Relaxed point defects in Ti4C3N (R-3m)

Each is one defect in a periodic cell, named by the atoms that it adds and removes. Nearby atoms may have rearranged, and its site needn't be the most stable one. Unless it was free, the lattice is the bulk crystal's, which may come from another functional.

Cu in place of one Ti atom (C36CuN12Ti47), relaxed in r2SCAN:
96
Lattice="9.133 5.273 0 0 -10.5459 0 3.0443 -3.5153 -9.935" pbc="T T T"
N 3.055 -8.782 -9.934
N 6.089 -3.528 -9.934
Ti 3.044 -12.304 -8.673
Ti 4.576 -9.633 -8.675
Ti 7.602 -9.634 -8.676
Ti 3.078 -7.039 -8.675
Ti 9.1 -7.039 -8.675
Ti 4.589 -4.418 -8.674
Ti 7.586 -4.419 -8.674
Ti 10.652 -4.395 -8.676
Ti 6.088 -1.754 -8.677
Ti 9.133 -1.757 -8.675
Ti 10.658 0.877 -8.677
Cu 6.089 -7.031 -8.281
C 3.041 -10.551 -7.495
C 6.089 -10.535 -7.492
C 4.507 -7.943 -7.46
C 7.67 -7.943 -7.46
C 10.661 -7.91 -7.495
C 3.054 -5.278 -7.491
C 9.124 -5.278 -7.492
C 6.088 -5.205 -7.46
C 4.564 -2.631 -7.494
C 7.613 -2.63 -7.496
C 10.649 -2.637 -7.496
C 9.137 -0.005 -7.496
Ti 3.043 -8.791 -6.198
Ti 6.089 -8.79 -6.208
Ti 4.564 -6.151 -6.207
Ti 10.654 -6.154 -6.204
Ti 7.611 -6.15 -6.207
Ti 3.046 -3.515 -6.203
Ti 6.088 -3.513 -6.198
Ti 9.131 -3.515 -6.205
Ti 4.566 -0.878 -6.204
Ti 7.614 -0.876 -6.205
Ti 10.657 -0.88 -6.205
Ti 9.135 1.758 -6.199
C 4.566 -9.673 -4.967
C 3.04 -7.031 -4.965
C 6.088 -7.031 -4.982
C 9.136 -7.028 -4.965
C 1.525 -4.394 -4.969
C 4.562 -4.39 -4.963
C 7.614 -4.39 -4.967
C 10.652 -4.396 -4.972
C 3.044 -1.759 -4.969
C 6.09 -1.754 -4.97
C 9.134 -1.758 -4.973
C 7.613 0.875 -4.967
Ti 3.044 -10.556 -3.734
Ti 1.522 -7.913 -3.738
Ti 4.565 -7.913 -3.739
Ti 7.609 -7.907 -3.739
Ti 3.048 -5.277 -3.731
Ti 6.081 -5.268 -3.735
Ti 9.125 -5.275 -3.738
Ti 1.522 -2.636 -3.731
Ti 4.567 -2.635 -3.731
Ti 7.614 -2.632 -3.738
Ti 6.092 0.005 -3.738
Ti 9.141 0.003 -3.735
C 3.044 -8.806 -2.457
C 1.522 -6.153 -2.454
C 4.565 -6.153 -2.457
C 7.597 -6.143 -2.459
C 6.09 -3.514 -2.455
C 9.134 -3.515 -2.451
C 1.521 -0.878 -2.454
C 4.568 -0.879 -2.454
C 7.626 -0.871 -2.456
C 6.089 1.757 -2.454
C 9.132 1.759 -2.455
C 3.044 -3.514 -2.441
Ti 1.52 -9.678 -1.269
Ti 3.046 -7.038 -1.267
Ti 6.079 -7.028 -1.269
Ti 7.602 -4.388 -1.268
Ti 6.094 -1.754 -1.268
Ti 9.143 -1.755 -1.265
Ti 4.569 0.87 -1.269
Ti 7.619 0.887 -1.269
Ti 9.128 3.517 -1.267
Ti 1.544 -4.383 -1.233
Ti 4.547 -4.382 -1.232
Ti 3.045 -1.783 -1.228
N 3.044 -5.353 -0.078
N 1.454 -2.597 -0.078
N 4.634 -2.596 -0.078
N 1.522 -7.921 -0.009
N 6.078 -5.267 0.001
N 9.123 -5.268 -0.008
N 7.621 -2.63 -0.009
N 6.099 0.006 -0.009
N 4.566 2.625 -0.01
N 7.601 2.643 -0.01

Cu in place of one C atom (C35CuN12Ti48), relaxed in r2SCAN:
96
Lattice="9.133 5.273 0 0 -10.5459 0 3.0443 -3.5153 -9.935" pbc="T T T"
N 9.13 -8.787 -9.928
N 7.611 -0.882 -9.927
N 10.652 -0.877 -9.927
Ti 3.048 -12.303 -8.674
Ti 4.54 -9.669 -8.702
Ti 7.639 -9.674 -8.693
Ti 9.151 -7.054 -8.693
Ti 3.022 -7.048 -8.693
Ti 6.086 -7.029 -8.665
Ti 4.577 -4.368 -8.704
Ti 7.605 -4.373 -8.703
Ti 10.653 -4.399 -8.686
Ti 6.093 -1.753 -8.675
Ti 9.133 -1.754 -8.663
Ti 10.653 0.875 -8.677
C 6.089 -10.566 -7.497
C 3.042 -10.549 -7.49
C 4.564 -7.908 -7.491
C 7.612 -7.909 -7.494
C 10.659 -7.909 -7.491
C 3.026 -5.263 -7.498
C 6.089 -5.272 -7.491
C 9.151 -5.265 -7.497
C 4.567 -2.633 -7.491
C 7.613 -2.634 -7.491
C 10.653 -2.637 -7.491
C 9.135 -0.003 -7.491
Ti 6.089 -8.946 -6.32
Ti 4.432 -6.073 -6.323
Ti 7.748 -6.074 -6.321
Ti 3.054 -8.782 -6.195
Ti 10.68 -6.147 -6.204
Ti 3.028 -3.497 -6.203
Ti 6.089 -3.528 -6.194
Ti 9.149 -3.498 -6.202
Ti 4.557 -0.901 -6.204
Ti 7.618 -0.902 -6.199
Ti 10.632 -0.875 -6.2
Ti 9.123 1.763 -6.19
C 1.522 -9.667 -4.968
C 4.568 -9.666 -4.968
C 3.046 -7.032 -4.968
Cu 6.089 -7.031 -4.968
C 9.132 -7.029 -4.967
C 1.522 -4.394 -4.968
C 4.569 -4.397 -4.968
C 7.609 -4.395 -4.967
C 3.045 -1.757 -4.969
C 6.089 -1.758 -4.968
C 9.133 -1.758 -4.966
C 7.609 0.881 -4.967
Ti 3.029 -10.564 -3.733
Ti 1.497 -7.915 -3.731
Ti 3.055 -5.278 -3.745
Ti 9.123 -5.279 -3.741
Ti 1.545 -2.641 -3.735
Ti 4.56 -2.613 -3.736
Ti 7.62 -2.614 -3.731
Ti 6.088 0.012 -3.741
Ti 9.149 -0.018 -3.732
Ti 4.429 -7.988 -3.614
Ti 7.746 -7.988 -3.612
Ti 6.089 -5.115 -3.615
C 3.027 -8.797 -2.438
C 1.518 -6.152 -2.444
C 4.566 -6.152 -2.441
C 7.613 -6.153 -2.444
C 3.042 -3.513 -2.444
C 6.089 -3.495 -2.438
C 9.135 -3.512 -2.445
C 1.525 -0.878 -2.444
C 4.565 -0.882 -2.444
C 7.61 -0.882 -2.444
C 9.151 1.748 -2.437
C 6.088 1.756 -2.444
Ti 6.092 -7.032 -1.27
Ti 1.524 -4.391 -1.258
Ti 3.045 -1.761 -1.272
Ti 6.085 -1.762 -1.26
Ti 9.13 -1.758 -1.261
Ti 1.524 -9.662 -1.249
Ti 3.026 -7.007 -1.242
Ti 4.538 -4.387 -1.242
Ti 7.637 -4.392 -1.233
Ti 4.572 0.858 -1.232
Ti 7.601 0.853 -1.231
Ti 9.155 3.533 -1.242
N 1.52 -7.914 0
N 0.005 -5.272 0
N 3.048 -5.274 -0.007
N 9.128 -5.274 0
N 1.525 -2.638 -0.008
N 4.567 -2.633 -0.008
N 7.613 -2.632 0
N 3.042 -0.006 0
N 6.091 0.006 0

Cu in place of one N atom (C36CuN11Ti48), relaxed in r2SCAN:
96
Lattice="9.133 5.273 0 0 -10.5459 0 3.0443 -3.5153 -9.935" pbc="T T T"
Ti 7.584 -9.667 -8.677
Ti 4.581 -9.644 -8.678
Ti 6.102 -7.055 -8.679
Ti 3.044 -7.014 -8.661
Ti 9.149 -7.04 -8.66
Ti 7.637 -4.393 -8.678
Ti 10.643 -4.372 -8.677
Ti 6.075 -1.766 -8.66
Ti 9.121 -1.781 -8.679
Ti 3.045 -12.141 -8.593
Ti 4.708 -4.476 -8.593
Ti 10.514 0.797 -8.594
C 3.044 -10.513 -7.465
C 6.088 -10.546 -7.483
C 4.567 -7.908 -7.483
C 7.612 -7.909 -7.483
C 10.652 -7.908 -7.492
C 3.044 -5.277 -7.492
C 6.117 -5.288 -7.466
C 9.134 -5.273 -7.482
C 4.569 -2.635 -7.492
C 7.61 -2.638 -7.483
C 10.655 -2.637 -7.483
C 9.106 -0.016 -7.465
Ti 3.044 -8.779 -6.197
Ti 6.086 -8.789 -6.198
Ti 4.566 -6.167 -6.186
Ti 7.62 -6.157 -6.193
Ti 10.643 -6.143 -6.18
Ti 3.047 -3.517 -6.223
Ti 6.103 -3.51 -6.184
Ti 9.133 -3.517 -6.192
Ti 4.581 -0.871 -6.186
Ti 7.602 -0.881 -6.199
Ti 10.654 -0.89 -6.186
Ti 9.12 1.763 -6.184
C 1.522 -9.666 -4.968
C 4.568 -9.665 -4.968
C 3.046 -7.026 -4.966
C 6.093 -7.031 -4.969
C 9.136 -7.032 -4.967
C 1.523 -4.396 -4.967
C 4.564 -4.393 -4.967
C 7.613 -4.395 -4.968
C 3.041 -1.756 -4.968
C 6.085 -1.758 -4.966
C 9.132 -1.762 -4.969
C 7.609 0.877 -4.967
Ti 3.057 -10.551 -3.752
Ti 6.074 -5.278 -3.751
Ti 1.535 -2.646 -3.755
Ti 1.524 -7.898 -3.749
Ti 4.575 -7.907 -3.737
Ti 7.596 -7.917 -3.749
Ti 3.045 -5.272 -3.743
Ti 9.13 -5.271 -3.712
Ti 4.557 -2.632 -3.743
Ti 7.612 -2.621 -3.749
Ti 6.091 0.001 -3.737
Ti 9.133 -0.01 -3.738
C 3.071 -8.772 -2.47
C 1.522 -6.151 -2.452
C 4.567 -6.15 -2.452
C 3.044 -3.515 -2.453
C 6.06 -3.5 -2.469
C 4.565 -0.879 -2.452
C 7.61 -0.88 -2.452
C 9.134 1.725 -2.47
C 6.089 1.758 -2.452
C 7.609 -6.153 -2.443
C 9.133 -3.512 -2.443
C 1.526 -0.881 -2.443
Ti 1.663 -9.585 -1.342
Ti 3.056 -7.007 -1.256
Ti 6.102 -7.022 -1.275
Ti 1.535 -4.417 -1.258
Ti 4.54 -4.395 -1.257
Ti 7.469 -4.312 -1.342
Ti 9.133 -1.775 -1.275
Ti 3.029 -1.749 -1.275
Ti 6.075 -1.734 -1.256
Ti 4.593 0.878 -1.258
Ti 7.596 0.856 -1.257
Ti 9.132 3.352 -1.342
N 1.531 -7.894 -0.001
N 0 -5.273 0
N 3.045 -5.273 0
N 6.071 -5.273 -0.001
N 1.53 -2.649 -0.001
N 4.567 -2.636 0
N 7.603 -2.624 0.001
Cu 0 0 0
N 3.062 0 0.001
N 6.089 0 0
N 4.567 2.636 0
N 7.602 2.621 0.001
